Relaxed crystal structures

ErTl3 (Pm-3m), relaxed in PBE:
{"group": "Pm-3m", "cell": {"a": 4.763}, "sites": [["Er", "1a", 0, 0, 0], ["Tl", "3c", 0, 0.5, 0.5]]}

Cs4PtTl4 (P-43m), relaxed in PBE:
{"group": "P-43m", "cell": {"a": 7.941}, "sites": [["Pt", "1a", 0, 0, 0], ["Tl", "4e", 0.1954, 0.1954, 0.1954], ["Cs", "4e", 0.7127, 0.7127, 0.7127]]}

CsPtTl (F-43m), relaxed in PBE:
{"group": "F-43m", "cell": {"a": 12.117}, "sites": [["Pt", "16e", 0.081, 0.081, 0.081], ["Tl", "16e", 0.8573, 0.8573, 0.8573], ["Cs", "16e", 0.3744, 0.3744, 0.3744]]}

Cs3Tl2Pb (I4/mmm), relaxed in PBE:
{"group": "I4/mmm", "cell": {"a": 12.506, "c": 8.192}, "sites": [["Tl", "8i", 0.2178, 0, 0], ["Pb", "4e", 0, 0, 0.2017], ["Cs", "8h", 0.3161, 0.3161, 0], ["Cs", "4d", 0, 0.5, 0.25]]}

Cs2Tl2Pb (I4/m), relaxed in PBE:
{"group": "I4/m", "cell": {"a": 11.444, "c": 7.998}, "sites": [["Tl", "8h", 0.2178, 0.9252, 0], ["Pb", "4e", 0, 0, 0.2112], ["Cs", "8h", 0.4329, 0.2105, 0]]}

Cs3Tl3Bi2 (Cmcm), relaxed in PBE:
{"group": "Cmcm", "cell": {"a": 11.292, "b": 10.921, "c": 13.408}, "sites": [["Cs", "4c", 0, 0.7038, 0.25], ["Cs", "8e", 0.2283, 0, 0], ["Tl", "4c", 0, 0.0697, 0.25], ["Tl", "8g", 0.1625, 0.3584, 0.25], ["Bi", "8f", 0, 0.2688, 0.4216]]}
